Relaxed surfaces of K2HfSi3O9 (P63/m)

Miller indices refer to the conventional cell with roughly a = 6.9 Å, c = 10.2 Å. A slab's termination, or an adsorbate's site, needn't be the most stable one. Unless it was free, the lattice is the bulk crystal's, which may come from another functional.

A (10-10) slab (4 Hf, 8 K, 36 O and 12 Si atoms), relaxed in PBEsol:
60
Lattice="6.9079 0 0 0 10.218 0 0 0 27.319" pbc="T T F"
O 5.249 7.663 8.015
O 0.065 2.554 8.631
K 6.895 5.669 8.697
Si 3.843 7.663 8.688
K 6.895 9.658 8.697
O 2.994 6.334 8.978
O 2.994 8.993 8.978
O 4.747 1.194 9.404
O 4.747 3.915 9.404
Si 5.567 2.554 9.58
Si 1.036 2.554 10.002
O 1.832 1.178 10.201
O 1.832 3.931 10.201
Hf 3.502 0.047 10.554
Hf 3.502 5.062 10.554
O 5.14 6.302 10.802
O 5.14 9.025 10.802
O 6.557 2.554 10.979
O 0.42 7.663 11.133
Si 5.706 7.663 11.431
O 2.53 6.278 11.941
O 2.53 9.049 11.941
Si 1.737 7.663 12.122
O 4.054 1.175 12.196
O 4.054 3.934 12.196
K 6.852 0.59 12.819
K 6.852 4.519 12.819
Si 3.804 2.554 12.978
O 5.493 7.663 13.068
O 2.278 2.554 13.625
O 1.176 7.663 13.694
O 4.869 2.554 14.251
Si 6.558 7.663 14.341
K 3.51 5.699 14.5
K 3.51 9.628 14.5
O 6.308 6.284 15.123
O 6.308 9.043 15.123
Si 1.717 2.554 15.197
O 0.924 1.169 15.378
O 0.924 3.94 15.378
Si 4.656 2.554 15.888
O 3.034 2.554 16.186
O 3.805 7.663 16.34
O 5.222 1.193 16.517
O 5.222 3.916 16.517
Hf 6.86 5.156 16.765
Hf 6.86 10.171 16.765
O 1.622 6.287 17.118
O 1.622 9.04 17.118
Si 2.418 7.663 17.317
Si 4.795 7.663 17.739
O 5.615 6.303 17.915
O 5.615 9.024 17.915
O 0.46 1.225 18.341
O 0.46 3.884 18.341
K 3.467 0.56 18.622
Si 6.519 2.554 18.631
K 3.467 4.549 18.622
O 3.389 7.663 18.688
O 5.113 2.554 19.304

A (10-11) slab (8 Hf, 16 K, 72 O and 24 Si atoms), relaxed in PBEsol with the first 40 atoms held:
120
Lattice="12.3339 0 0 -3.8689 13.263 0 0 0 25.8853" pbc="T T F"
Hf 0.364 3.704 11.504
Hf -1.571 10.335 11.504
K 6.068 1.77 12.082
K 4.134 8.402 12.082
O 1.775 2.348 12.177
Si 9.599 2.308 12.196
O 11.201 2.463 12.214
O 4.136 5.609 12.182
Si 7.665 8.939 12.196
O -0.16 8.979 12.177
O 9.267 9.095 12.214
O 2.201 12.24 12.182
O 8.881 3.705 12.706
O 6.946 10.336 12.706
K 10.301 6.603 12.943
K 8.366 13.234 12.943
O 3.313 0.531 13.241
O 1.379 7.163 13.241
O 9.246 1.148 13.33
O 0.392 4.676 13.331
O 7.312 7.779 13.33
O -1.543 11.307 13.331
Si 2.745 2.079 13.433
Si 0.81 8.711 13.433
O 6.525 4.538 13.452
O 4.591 11.169 13.452
O 4.05 3.011 13.565
O 2.116 9.643 13.565
Si 7.959 4.093 14.031
Si 6.025 10.724 14.031
Hf 4.596 4.939 14.085
Si 1.233 5.784 14.139
Hf 2.662 11.57 14.085
Si -0.702 12.416 14.139
O 7.077 0.234 14.606
O 5.142 6.866 14.606
Si 8.382 1.167 14.738
O 2.667 5.34 14.719
Si 6.448 7.798 14.738
O 0.733 11.971 14.719
O 5.158 4.56 7.87
O 2.104 9.409 7.937
K -0.185 10.434 7.876
O 2.523 12.1 7.855
O 5.762 7.334 8.068
O 7.683 1.056 8.244
O 5.181 1.747 8.183
O 10.495 1.785 8.411
Si 4.975 6.05 8.437
O 8.337 8.427 8.426
O 0.354 0.034 8.532
Si 6.25 0.376 8.48
O -1.657 6.813 8.477
Si 3.056 10.522 8.518
O 4.691 10.134 8.629
Si 5.379 3.217 8.928
Hf 6.545 9.208 8.947
Hf 8.76 2.534 9.029
O 9.371 4.438 9.012
O 7.383 10.972 9.148
Si 9.671 7.96 9.223
Si 11.76 1.262 9.257
O 6.857 3.383 9.511
Si 10.272 5.628 9.603
O 3.986 6.145 9.679
O -1.731 9.181 9.714
Si 8.309 12.183 9.678
O 0.35 2.43 9.834
O 5.635 0.076 9.972
K 0.821 7.484 9.954
O 2.698 10.82 10.126
K 2.677 0.84 10.195
O 4.304 3.568 10.161
O 11.234 0.101 10.413
O 9.287 6.777 10.395
O -0.881 5.144 10.581
O 0.044 11.41 10.608
O 1.956 4.828 10.741
O -2.837 11.738 10.66
O 8.879 1.826 10.832
Si 3.537 4.937 10.828
O 6.796 8.578 10.812
Si 1.592 11.858 10.77
K 4.952 12.261 11.064
K 7.093 5.601 11.207
O 1.731 2.015 14.731
O -0.215 8.645 14.716
O 8.818 5.239 14.756
O 6.897 11.872 14.753
O 7.916 2.726 14.948
O 5.988 9.361 14.962
O -1.646 12.786 15.44
K -0.679 3.231 15.543
O 0.318 6.179 15.453
K -2.48 9.975 15.639
O 3.537 11.258 15.942
O 9.09 0.473 16.039
O 5.406 4.752 16.017
O 7.198 7.188 16.03
Si 1.744 0.994 16.095
Si -0.226 7.638 16.092
O 0.14 0.747 16.429
O -1.834 7.411 16.394
K 3.245 8.077 16.352
Hf 7.255 12.456 16.647
Hf 9.235 5.787 16.671
K 5.537 1.761 16.798
Si 6.16 5.958 16.934
Si 4.196 12.471 16.904
O 2.723 1.649 17.147
O 10.365 4.476 17.184
O 0.727 8.312 17.155
O 8.219 11.005 17.217
K 2.922 4.285 17.344
K 1.176 11.106 17.432
O 7.496 5.348 17.649
O 5.554 11.859 17.613
O 5.101 6.85 17.704
O 3.029 13.121 17.737
K 6.426 9.295 18.075

A (10-11) slab (4 Hf, 8 K, 36 O and 12 Si atoms), relaxed in PBEsol with the first 21 atoms held:
60
Lattice="6.9079 0 0 3.4539 11.8405 0 0 0 25.6484" pbc="T T F"
K 3.454 8.292 10.926
Hf 3.454 1.386 11.504
K 6.908 6.321 12.082
O 5.151 2.361 12.177
O 2.682 5.541 12.182
Si 7.381 9.861 12.196
O 7.68 11.443 12.214
O 5.838 9.563 12.706
K 3.454 11.737 12.943
O 7.326 3.329 13.241
O 2.529 1.685 13.331
O 8.395 9.197 13.33
Si 5.68 3.217 13.433
O 4.379 7.535 13.452
O 5.151 4.731 13.565
Si 5.208 8.787 14.031
Si 1.7 2.803 14.139
Hf 3.454 5.795 14.085
O 8.665 6.859 14.606
O 2.529 4.056 14.719
Si 8.135 8.373 14.738
O 3.651 6.026 7.804
K 4.157 2.827 7.982
O 8.359 7.678 8.084
O 5.994 4.682 8.209
O 6.928 0.341 8.441
Si 2.188 6.334 8.388
O 8.151 10.494 8.358
Si 5.114 5.869 8.746
O 5.703 7.375 8.92
Hf 6.936 9.004 8.954
O 5.361 10.212 9.041
Si 8.98 11.592 9.204
Si 4.457 11.434 9.583
O 4.631 0.98 9.724
O 1.872 5.529 9.739
O 4.467 5.504 10.247
K 6.993 2.91 10.255
O 9.983 10.838 10.359
O 1.777 0.629 10.53
O 2.926 3.257 10.581
Si 3.06 4.842 10.807
O 7.568 9.013 10.787
O 5.437 2.23 14.709
O 6.49 8.218 14.85
O 4.39 9.942 14.783
O 1.05 2 15.424
O 8.678 9.262 15.933
K 7.003 11.534 15.935
O 4.162 6.196 15.983
Si 6.4 1.87 16.06
O 6.133 0.265 16.298
Hf 3.633 10.296 16.628
K 6.866 5.457 16.715
Si 3.263 6.972 17.098
O 6.049 2.934 17.172
K 3.477 3.61 17.329
O 5.133 10.998 17.431
O 3.796 8.405 17.498
O 2.221 6.066 17.812

A (0001) slab (8 Hf, 16 K, 72 O and 24 Si atoms), relaxed in PBEsol:
120
Lattice="6.9079 0 0 0 11.9648 0 0 0 35.996" pbc="T T F"
K 4.45 4.115 7.857
K 0.99 6.63 8.172
Hf 0.222 11.831 8.364
O 2.268 4.462 8.74
O 2.587 8.354 8.852
O 6.362 1.469 8.97
O 5.536 5.99 8.983
O 6.001 10.551 9.093
O 1.802 11.689 9.311
O 5.559 3.635 10.221
Si 1.842 4.31 10.26
Si 6.542 2.356 10.415
Si 5.892 5.304 10.358
Si 3.041 8.41 10.358
O 1.187 2.778 10.488
O 4.64 8.876 10.609
Si 5.241 10.369 10.581
O 4.047 11.499 10.582
O 0.615 5.358 10.651
Si 2.441 11.25 10.796
O 2.202 9.688 11.114
O 2.766 7.243 11.439
O 2.874 4.417 11.503
O 6.121 1.489 11.685
O 5.314 5.825 11.781
O 6.281 10.588 11.762
O 1.847 0.195 11.948
K 0.166 7.879 12.201
K 3.589 2.101 12.404
Hf 3.521 5.896 12.758
Hf 0.061 0.134 13.036
K 6.885 4.144 13.426
K 3.482 9.895 13.685
O 1.789 6.078 13.939
O 4.372 7.314 14.042
O 5.215 0.171 14.087
O 4.147 4.348 14.051
O 0.878 1.621 14.187
O 0.854 10.675 14.241
O 5.874 9.072 15.229
Si 1.301 6.754 15.316
O 1.532 8.396 15.269
O 3.021 0.554 15.437
O 6.564 6.51 15.374
Si 5.261 7.528 15.359
Si 0.485 9.675 15.443
Si 4.666 0.757 15.489
Si 1.746 1.598 15.548
Si 3.936 3.701 15.507
O 4.94 2.377 15.593
O 2.398 3.116 15.717
O 1.866 6.163 16.704
O 5.186 0.005 16.813
O 4.337 4.601 16.778
O 4.504 7.486 16.785
O 0.921 1.313 16.899
O 0.694 10.274 16.926
K 0.071 4.027 17.387
K 3.442 9.957 17.51
Hf 3.514 6.079 17.943
Hf 6.848 11.868 18.053
K 0.012 7.99 18.486
K 3.383 1.955 18.609
O 2.533 4.669 19.097
O 2.76 7.673 19.07
O 6.025 1.382 19.218
O 5.176 5.977 19.183
O 5.858 10.461 19.211
O 1.588 11.784 19.292
O 1.056 2.867 20.279
O 5.422 3.605 20.403
Si 1.708 4.385 20.448
Si 6.426 2.282 20.489
Si 5.695 5.226 20.507
O 0.433 5.429 20.559
Si 2.969 8.272 20.553
Si 5.101 10.42 20.637
O 3.797 11.437 20.622
O 1.922 9.551 20.727
Si 2.153 11.193 20.68
O 4.488 8.875 20.767
O 2.576 4.361 21.809
O 2.6 7.272 21.755
O 6.215 1.634 21.945
O 5.147 5.812 21.909
O 5.99 10.634 21.954
O 1.665 11.869 22.057
K 6.88 8.052 22.311
K 3.477 1.838 22.57
Hf 3.393 5.848 22.96
Hf 6.841 0.087 23.238
K 6.773 3.881 23.592
K 3.288 10.068 23.795
O 1.607 5.788 24.048
O 5.047 0.157 24.215
O 4.081 7.359 24.234
O 4.241 4.493 24.311
O 0.58 1.566 24.493
O 0.688 10.704 24.557
O 1.252 8.259 24.882
Si 1.013 6.697 25.2
O 2.839 0.625 25.345
O 6.315 6.448 25.414
Si 5.121 7.579 25.415
O 5.722 9.071 25.387
O 2.267 3.204 25.508
Si 4.47 0.679 25.638
Si 3.82 3.626 25.581
Si 0.413 9.537 25.638
Si 1.612 1.672 25.736
O 4.803 2.347 25.775
O 1.652 6.258 26.685
O 4.361 7.396 26.903
O 4 4.514 27.026
O 4.826 11.957 27.013
O 0.867 9.593 27.144
O 1.186 1.521 27.256
Hf 3.232 6.116 27.632
K 2.464 11.317 27.824
K 5.912 1.867 28.139

A (11-23) slab (10 Hf, 20 K, 90 O and 30 Si atoms), relaxed in PBEsol with the first 101 atoms held:
150
Lattice="11.9648 0 0 5.9824 14.5525 0 0 0 31.9804" pbc="T T F"
O 5.465 5.084 12.039
O 10.451 14.301 12.054
O 13.479 6.895 12.182
O 15.059 12.189 12.208
O 13.39 14.192 12.161
Hf 5.982 1.128 12.352
O 4.557 2.616 12.544
O 2.888 4.619 12.497
O 4.468 9.913 12.523
O 7.408 9.804 12.63
O 7.496 2.507 12.651
O 12.482 11.725 12.665
O 6.071 13.6 12.745
K 1.994 1.52 12.75
Si 4.424 4.17 12.94
O 9.594 3.981 13.127
K 7.977 6.782 13.167
O 12.053 9.212 13.214
Si 11.225 3.796 13.31
Si 15.649 11.091 13.291
Hf 11.965 7.175 13.565
Si 8.28 3.258 13.839
Si 12.704 10.554 13.821
O 11.876 5.137 13.916
K 3.988 7.567 13.963
O 14.335 10.368 14.003
Si 7.541 10.179 14.19
O 5.894 0.749 14.385
K 9.971 12.829 14.38
O 11.447 2.624 14.465
O 4.557 4.545 14.5
O 16.433 11.842 14.479
O 7.496 4.436 14.607
O 9.076 9.73 14.633
O 7.408 11.733 14.586
Hf 5.982 13.221 14.778
O 8.871 2.16 14.923
O 10.451 7.454 14.948
O 10.539 0.157 14.969
O 1.514 0.048 15.076
O 13.39 7.345 15.056
O 6.5 9.266 15.091
O 12.053 11.141 15.17
K 13.959 13.613 15.175
Si 10.406 1.711 15.365
O 3.612 1.521 15.552
K 1.994 4.323 15.593
O 6.071 6.753 15.639
Si 5.243 1.336 15.735
Si 9.667 8.632 15.716
Hf 5.982 4.715 15.99
Si 6.722 8.094 16.246
Si 2.298 0.799 16.265
O 5.894 2.678 16.341
K 9.971 5.107 16.388
O 8.353 7.909 16.428
Si 13.523 7.719 16.615
K 15.953 10.37 16.805
O 5.894 12.842 16.81
O 5.465 0.165 16.89
O 10.539 2.085 16.925
O 10.451 9.383 16.904
O 1.514 1.976 17.032
O 13.39 9.274 17.011
O 3.094 7.271 17.058
Hf 11.965 10.762 17.203
O 8.871 14.253 17.348
O 4.468 4.995 17.373
O 10.539 12.25 17.394
O 7.408 4.886 17.481
O 12.482 6.806 17.516
O 13.479 12.141 17.502
O 6.071 8.682 17.595
K 7.977 11.154 17.6
Si 10.406 13.804 17.79
K 7.977 1.864 18.018
O 15.577 13.615 17.977
O 12.053 4.294 18.065
Si 3.684 6.172 18.141
Si 17.207 13.429 18.16
Hf 11.965 2.256 18.415
Si 12.704 5.635 18.671
Si 14.263 12.892 18.69
O 11.876 0.218 18.766
K 3.988 2.648 18.813
O 2.371 5.45 18.854
Si 7.541 5.26 19.041
K 9.971 7.91 19.23
O 11.876 10.383 19.235
O 4.468 6.923 19.329
O 5.465 12.258 19.315
O 7.408 6.815 19.437
O 10.539 14.179 19.35
O 9.076 4.811 19.483
O 13.479 14.07 19.457
Hf 5.982 8.303 19.628
O 10.451 2.535 19.798
O 4.557 9.79 19.819
O 14.853 11.794 19.773
O 6.5 4.347 19.941
O 7.496 9.682 19.927
K 12.073 12.899 8.216
O 8.527 13.908 8.223
O 1.135 1.64 8.396
K 3.554 3.805 8.79
Si 1.65 0.361 9.167
O 5.437 5.553 9.379
K 11.876 3.494 9.59
O 10.107 13.162 9.563
O 13.784 5.19 10.024
O 6.455 14.098 10.067
O 13.321 12.15 10.189
O 2.741 0.741 10.402
Si 5.241 6.215 10.777
K 13.516 9.474 10.772
O 6.138 11.551 10.838
Si 9.45 13.868 10.847
O 6.104 7.666 11.114
O 3.725 6.783 11.153
Si 6.669 13.067 11.318
Si 2.401 5.771 11.361
Hf 5.993 9.678 11.355
O 8.303 12.919 11.572
Si 13.529 12.63 11.683
O 11.957 3.318 12.01
K 13.968 9.024 20.029
O 12.087 6.22 20.054
Si 16.391 11.375 20.296
O 9.628 11.083 20.407
Si 9.524 3.607 20.541
Si 11.24 10.936 20.642
Hf 11.969 14.295 20.609
O 5.892 1.765 20.842
O 8.235 2.776 21.057
Si 6.638 3.237 21.217
Si 8.392 10.271 21.184
O 11.801 12.415 21.155
K 6.669 13.374 21.355
O 10.212 4.36 21.846
O 9.102 8.908 21.834
O 11.554 9.783 21.773
O 16.616 11.697 21.818
Hf 11.555 5.766 21.857
O 7.633 11.214 22.189
O 6.302 3.888 22.599
O 11.014 7.356 22.687
Si 10.475 8.975 22.818
K 8.036 5.375 23.434
K 5.853 10.769 23.744
O 10.303 9.446 24.276

A (20-23) slab (10 Hf, 20 K, 90 O and 30 Si atoms), relaxed in PBEsol with the first 55 atoms held:
150
Lattice="6.9079 0 0 3.4539 27.198 0 0 0 26.6636" pbc="T T F"
O 3.872 5.417 11.359
Si 2.227 5.27 11.526
Hf 3.454 15.464 11.532
Si 2.981 18.9 11.491
Si 4.681 25.658 11.538
Si 3.927 12.028 11.573
O 9.944 25.511 11.705
O 1.697 6.732 11.943
O 4.226 13.578 11.89
O 7.833 27.143 11.929
O 2.384 11.639 12.017
Si 5.154 4.73 12.141
K 3.454 22.354 12.275
O 7.68 23.139 12.325
O 7.833 9.506 12.364
O 5.151 16.293 12.378
K 6.908 1.627 12.65
O 4.941 11.161 12.56
Hf 6.908 7.678 12.656
K 6.908 13.729 12.662
O 1.966 4.194 12.751
O 5.983 5.849 12.948
O 5.211 26.26 12.934
O 2.682 19.414 12.986
K 6.908 20.199 13.036
Si 1.754 10.625 13.17
O 4.524 3.716 13.295
O 2.682 1.778 13.421
O 5.211 8.623 13.369
O 2.529 15.411 13.383
O 7.326 17.042 13.607
Si 2.981 3.327 13.738
Si 4.681 10.085 13.786
Si 5.68 16.895 13.773
Si 7.381 23.653 13.821
Hf 6.908 27.089 13.78
O 3.036 9.939 13.952
O 7.68 25.203 14.138
O 7.833 11.57 14.176
O 5.151 18.357 14.19
O 5.838 23.264 14.264
Si 8.608 16.355 14.389
K 3.454 6.781 14.523
O 5.151 0.72 14.625
O 7.68 7.566 14.573
O 4.379 21.131 14.611
O 8.395 22.787 14.808
K 3.454 13.252 14.897
Hf 3.454 19.303 14.903
K 3.454 25.354 14.909
O 5.42 15.819 14.999
O 2.682 3.842 15.234
O 5.211 10.687 15.181
O 2.529 17.475 15.195
K 6.908 4.626 15.284
K 4.431 19.941 6.893
K 7.603 9.84 7.261
O 3.146 10.733 7.308
O 4.869 13.587 7.757
K 6.621 25.861 7.828
O 8.967 19.978 7.864
O 4.174 26.632 7.889
O 5.605 7.943 8.214
Hf 3.458 12.259 8.287
K 3.735 5.667 8.373
O 5.085 3.438 8.548
O 1.707 13.122 8.481
O 6.934 15.259 8.541
O 6.008 23.5 8.543
K 3.512 23.988 8.675
O 6.657 5.658 8.822
O 1.334 7.8 8.79
O 5.905 19.539 8.852
Si 5.498 14.471 8.969
K 7.717 17.768 9.039
Si 0.469 0.286 9.196
O 0.779 1.901 9.194
Si 6.754 7.283 9.159
Si 9.158 20.772 9.228
Hf 6.76 3.729 9.389
Si 7.809 14.128 9.445
O 3.868 21.177 9.357
O 8.455 22.215 9.462
K 3.582 8.907 9.645
O 4.415 15.376 9.72
O 5.835 0.116 9.827
O 4.054 11.545 10.04
O 6.388 13.449 9.992
Si 5.173 20.352 10
K 3.438 2.08 10.091
O 7.871 25.08 10.097
O 1.742 4.536 10.175
Hf 6.856 23.232 10.247
O 4.915 26.861 10.421
O 8.862 19.806 10.561
O 6.306 7.575 10.715
O 8.657 14.706 10.673
O 6.001 21.442 10.865
Si 8.673 26.214 10.899
O 6.028 3.718 11.244
O 2.692 17.35 11.245
O 4.521 19.353 11.164
O 5.208 24.203 11.158
O 6.264 13.365 15.314
Si 5.227 22.233 15.365
O 7.978 15.409 15.68
O 6.079 27.165 15.72
Si 6.439 14.859 15.817
Hf 6.892 11.478 15.93
O 0.399 1.384 15.964
Si 7.331 8.071 16.042
Si 5.696 1.065 16.097
O 6.47 21.545 16.189
Si 8.037 21.94 16.153
O 7.56 9.617 16.435
O 8.946 20.587 16.358
O 4.37 23.143 16.453
O 5.883 7.484 16.559
O 5.028 2.409 16.699
Si 1.724 0.812 16.753
O 4.073 19.246 16.888
Hf 3.496 3.613 17.014
O 1.603 7.233 16.976
O 1.781 12.29 17.002
O 9.083 26.923 17.132
O 4.832 5.152 17.161
K 6.936 25.311 17.234
K 3.564 9.585 17.264
K 3.704 16.717 17.319
O 5.871 14.932 17.393
O 8.343 22.987 17.382
O 2.424 2.026 17.546
O 5.817 12.115 17.679
Si 5.261 6.585 17.837
Si 2.868 19.857 17.796
O 4.697 26.861 17.868
Hf 3.252 23.057 18.033
O 2.131 4.804 18.13
Si 1.313 6.128 18.09
Si 2.12 13.407 18.066
Si 5.402 13.552 18.23
O 3.708 13.774 18.186
O 8.931 18.764 18.544
Si 10.083 26.577 18.496
O 4.13 7.359 18.598
O 6.745 6.222 18.694
O 3.339 21.204 18.659
O 3.206 24.899 18.716
O 8.051 14.236 18.944
K 7.429 16.83 18.92

A (20-23) slab (10 Hf, 20 K, 90 O and 30 Si atoms), relaxed in PBEsol with the first 55 atoms held:
150
Lattice="6.9079 0 0 3.4539 27.198 0 0 0 26.6636" pbc="T T F"
O 3.872 5.417 11.359
Si 2.227 5.27 11.526
Hf 3.454 15.464 11.532
Si 2.981 18.9 11.491
Si 4.681 25.658 11.538
Si 3.927 12.028 11.573
O 9.944 25.511 11.705
O 1.697 6.732 11.943
O 4.226 13.578 11.89
O 7.833 27.143 11.929
O 2.384 11.639 12.017
Si 5.154 4.73 12.141
K 3.454 22.354 12.275
O 7.68 23.139 12.325
O 7.833 9.506 12.364
O 5.151 16.293 12.378
K 6.908 1.627 12.65
O 4.941 11.161 12.56
Hf 6.908 7.678 12.656
K 6.908 13.729 12.662
O 1.966 4.194 12.751
O 5.983 5.849 12.948
O 5.211 26.26 12.934
O 2.682 19.414 12.986
K 6.908 20.199 13.036
Si 1.754 10.625 13.17
O 4.524 3.716 13.295
O 2.682 1.778 13.421
O 5.211 8.623 13.369
O 2.529 15.411 13.383
O 7.326 17.042 13.607
Si 2.981 3.327 13.738
Si 4.681 10.085 13.786
Si 5.68 16.895 13.773
Si 7.381 23.653 13.821
Hf 6.908 27.089 13.78
O 3.036 9.939 13.952
O 7.68 25.203 14.138
O 7.833 11.57 14.176
O 5.151 18.357 14.19
O 5.838 23.264 14.264
Si 8.608 16.355 14.389
K 3.454 6.781 14.523
O 5.151 0.72 14.625
O 7.68 7.566 14.573
O 4.379 21.131 14.611
O 8.395 22.787 14.808
K 3.454 13.252 14.897
Hf 3.454 19.303 14.903
K 3.454 25.354 14.909
O 5.42 15.819 14.999
O 2.682 3.842 15.234
O 5.211 10.687 15.181
O 2.529 17.475 15.195
K 6.908 4.626 15.284
K 4.424 19.919 6.894
K 7.591 9.859 7.292
O 3.145 10.735 7.3
O 4.865 13.588 7.756
K 6.624 25.87 7.831
O 8.962 19.978 7.864
O 4.174 26.634 7.89
O 5.624 7.978 8.217
Hf 3.46 12.258 8.287
K 3.74 5.652 8.375
O 1.706 13.114 8.478
O 6.936 15.254 8.533
O 6.013 23.511 8.541
O 5.085 3.419 8.55
K 3.516 23.987 8.677
O 6.637 5.659 8.823
O 1.338 7.792 8.79
O 5.903 19.525 8.855
Si 5.499 14.472 8.968
K 7.719 17.759 9.053
Si 0.469 0.29 9.197
O 0.782 1.903 9.197
Si 6.754 7.281 9.158
Si 9.159 20.773 9.227
O 3.87 21.175 9.349
Hf 6.758 3.732 9.388
Si 7.81 14.124 9.441
O 8.458 22.216 9.466
K 3.588 8.898 9.676
O 4.418 15.379 9.717
O 5.836 0.117 9.828
O 4.053 11.544 10.038
O 6.389 13.447 9.988
Si 5.172 20.35 9.996
K 3.436 2.084 10.098
O 7.873 25.081 10.097
O 1.742 4.538 10.175
Hf 6.859 23.234 10.247
O 4.916 26.859 10.419
O 8.864 19.807 10.56
O 6.304 7.574 10.713
O 8.66 14.707 10.663
O 6.005 21.442 10.854
Si 8.674 26.215 10.899
O 6.027 3.718 11.244
O 2.693 17.351 11.239
O 4.521 19.357 11.165
O 5.208 24.203 11.157
O 6.24 13.368 15.301
Si 5.225 22.234 15.365
O 7.989 15.392 15.661
O 6.08 27.165 15.72
Si 6.446 14.857 15.813
Hf 6.883 11.49 15.933
O 0.4 1.384 15.962
Si 7.336 8.081 16.042
Si 5.697 1.068 16.096
O 6.469 21.549 16.192
Si 8.036 21.942 16.154
O 7.563 9.625 16.433
O 8.945 20.59 16.358
O 4.368 23.148 16.451
O 5.888 7.49 16.562
O 5.03 2.41 16.7
Si 1.727 0.816 16.751
O 4.071 19.25 16.887
Hf 3.499 3.619 17.014
O 1.61 7.24 16.974
O 1.679 12.348 17.016
O 9.084 26.925 17.132
O 4.84 5.153 17.154
K 6.935 25.308 17.23
K 3.602 9.596 17.289
K 3.712 16.71 17.326
O 5.969 14.925 17.411
O 8.343 22.991 17.381
O 2.427 2.029 17.544
O 5.78 12.11 17.672
Si 5.269 6.585 17.835
O 3.702 13.837 17.817
Si 2.869 19.86 17.797
O 4.7 26.865 17.868
Si 2.122 13.498 17.999
Hf 3.252 23.06 18.032
O 2.138 4.809 18.126
Si 1.321 6.135 18.087
Si 5.339 13.56 18.179
Si 10.086 26.576 18.489
O 4.134 7.351 18.599
O 8.93 18.777 18.553
O 6.752 6.22 18.69
O 3.345 21.211 18.656
O 3.205 24.904 18.718
O 8.254 14.367 19.012
K 7.44 16.838 19.004

A (10-13) slab (8 Hf, 16 K, 72 O and 24 Si atoms), relaxed in PBEsol with the first 50 atoms held:
120
Lattice="6.9079 0 0 3.4539 20.6521 0 0 0 27.1478" pbc="T T F"
O 9.292 19.406 11.429
K 3.454 4.537 11.718
O 7.326 8.541 11.736
O 5.211 16.114 11.723
Si 5.68 8.348 11.846
O 4.941 18.777 11.787
O 0.772 0.628 11.943
O 2.682 10.986 11.924
Hf 6.908 2.528 12.22
K 6.908 11.711 12.228
K 3.454 13.997 12.212
Si 8.662 18.071 12.189
Si 1.7 7.636 12.251
O 6.136 4.428 12.497
O 7.68 14.722 12.515
Si 4.681 17.36 12.594
K 3.454 0.519 12.721
O 5.42 6.93 12.653
O 5.151 9.593 12.717
O 3.036 17.167 12.704
O 1.07 6.302 13.011
O 1.697 3.035 13.29
Si 6.435 5.789 13.303
O 2.529 8.431 13.379
O 7.833 18.636 13.448
Hf 3.454 10.254 13.7
O 5.983 1.873 13.952
O 4.379 12.078 14.021
Si 7.381 14.72 14.097
O 5.211 17.473 14.11
O 5.838 14.207 14.389
O 3.872 3.342 14.696
O 8.665 10.915 14.682
O 8.395 13.578 14.747
K 3.454 19.99 14.678
Si 2.227 3.149 14.806
O 6.136 5.787 14.884
O 7.68 16.081 14.902
Si 5.208 12.873 15.149
Si 5.154 2.437 15.211
K 3.454 6.512 15.188
K 6.908 8.798 15.172
Hf 6.908 17.981 15.18
O 4.226 9.523 15.475
O 6.136 19.881 15.457
O 1.966 1.732 15.613
Si 8.135 12.161 15.554
O 1.697 4.394 15.677
O 6.49 11.968 15.664
K 3.454 15.972 15.681
O 1.013 2.032 7.915
O 6.256 12.094 8.051
Hf 6.927 0.397 8.18
O 1.844 7.359 8.22
Si 3.923 4.651 8.396
K 7.184 9.741 8.401
O 5.06 0.766 8.525
O 2.392 4.217 8.463
O 4.472 6.098 8.487
O 3.908 13.556 8.491
O 4.928 3.438 8.682
Si 5.328 12.725 9.136
Si 2.445 13.521 9.112
O 6.139 16.45 9.071
Si 1.726 2.817 9.153
K 6.85 18.764 9.224
Hf 3.265 7.788 9.345
K 3.709 16.638 9.296
Si 4.62 1.989 9.522
O 2.743 9.688 9.517
O 8.646 14.849 9.488
O 2.997 1.911 9.648
K 7.038 6.076 9.629
O 4.2 19.939 9.562
O 8.89 12.138 9.738
O 4.563 11.57 10.098
O 5.167 8.196 10.306
O 5.919 13.719 10.262
O 0.86 3.287 10.388
Si 3.076 11.002 10.379
Hf 6.815 15.546 10.586
O 5.244 2.032 10.976
O 2.523 7.001 10.995
O 7.905 17.291 11.019
Si 3.916 19.897 11.212
O 4.517 1.048 15.829
Si 2.991 0.591 16.304
O 5.952 3.2 16.348
O 8.555 18.408 16.317
O 4.355 13.488 16.373
O 5.938 17.182 16.82
Hf 7.022 4.874 16.899
Si 3.813 9.471 17.03
O 8.67 12.276 17.072
O 7.808 6.742 17.2
O 2.328 8.841 17.192
O 4.882 8.281 17.619
O 3.885 18.588 17.556
Si 9.15 18.663 17.807
O 2.683 0.733 17.854
O 5.142 5.567 17.939
O 4.099 10.783 17.897
Hf 3.651 12.749 18.069
K 6.75 14.745 18.057
Si 5.245 17.852 18.123
Si 4.416 6.9 18.269
Si 1.565 7.77 18.256
K 7.057 1.33 18.401
K 3.268 3.301 18.43
O 0.819 3.958 18.381
O 8.877 17.143 18.63
O 8.823 19.981 18.596
O 2.556 14.508 18.821
O 2.961 6.929 18.901
Si 3.034 15.999 18.89
O 4.564 16.396 18.863
K 6.624 10.842 19.038
O 5.138 13.059 19.131
O 6.139 18.573 19.195
O 7.593 8.488 19.325
